Relaxed structures from a DFT study of the gas-phase reaction Ru(acac)2(CO) + SiH3OH → RuH(OSiH3)(acac)2(CO); second reactant: a molecular model of a lone silanol, in its smallest model, surface modeled: silica, acac: acetylacetonate

They can include metastable forms and fragments. Learned potentials proposed many of the starting structures.

A free molecule (11 C, 18 H, 6 O, 1 Ru and 1 Si atoms, singlet), relaxed in ωB97X-D3(BJ):
37
pbc="F F F"
Ru -0.546 0.298 -0.545
C 2.521 -1.734 -2.778
H 2.73 -2.488 -2.003
H 3.465 -1.404 -3.231
H 1.888 -2.212 -3.541
C 1.76 -0.6 -2.142
O 0.623 -0.939 -1.678
C 2.327 0.682 -2.105
H 3.321 0.795 -2.535
C 1.719 1.841 -1.593
C 2.464 3.152 -1.648
H 2.697 3.458 -0.617
H 3.395 3.082 -2.225
H 1.812 3.924 -2.081
O 0.565 1.926 -1.066
C -2.471 -2.822 1.716
H -3.051 -3.284 0.903
H -3.062 -2.824 2.641
H -1.562 -3.426 1.859
C -2.057 -1.434 1.3
O -1.425 -1.394 0.195
C -2.376 -0.34 2.118
H -2.906 -0.556 3.045
C -2.097 1.01 1.844
C -2.518 2.066 2.835
H -3.06 2.866 2.308
H -1.609 2.515 3.267
H -3.141 1.661 3.643
O -1.507 1.472 0.817
C -1.742 0.005 -1.922
O -2.446 -0.321 -2.768
H -1.516 1.296 -1.374
O 0.784 0.027 0.841
Si 1.546 -1.255 1.456
H 2.32 -2.038 0.447
H 0.638 -2.227 2.138
H 2.518 -0.777 2.481

The reactants' complex (11 C, 18 H, 6 O, 1 Ru and 1 Si atoms, singlet), relaxed in ωB97X-D3(BJ):
37
pbc="F F F"
Ru 0.228 0.552 -1.054
C 3.109 -2.64 -0.494
H 3.642 -2.559 -1.453
H 3.021 -3.697 -0.212
H 3.709 -2.106 0.258
C 1.766 -1.961 -0.621
O 1.841 -0.723 -0.913
C 0.595 -2.705 -0.425
H 0.714 -3.762 -0.186
C -0.721 -2.21 -0.51
C -1.881 -3.149 -0.275
H -2.502 -2.749 0.541
H -1.556 -4.167 -0.025
H -2.507 -3.175 -1.18
O -1.055 -1.017 -0.773
C -3.408 2.706 -0.193
H -3.225 3.591 -0.821
H -3.896 3.012 0.741
H -4.08 2.039 -0.755
C -2.1 1.988 0.042
O -1.482 1.679 -1.02
C -1.691 1.739 1.371
H -2.351 2.104 2.158
C -0.521 1.086 1.784
C -0.224 0.959 3.259
H -1.023 1.37 3.889
H 0.718 1.486 3.478
H -0.071 -0.104 3.504
O 0.359 0.571 1.02
C 0.177 0.431 -2.907
O 0.152 0.344 -4.048
O 2.927 1.622 0.489
H 2.393 0.962 0.954
Si 2.412 1.889 -1.043
H 0.81 2.098 -1.166
H 2.612 3.339 -1.299
H 3.11 1.155 -2.117
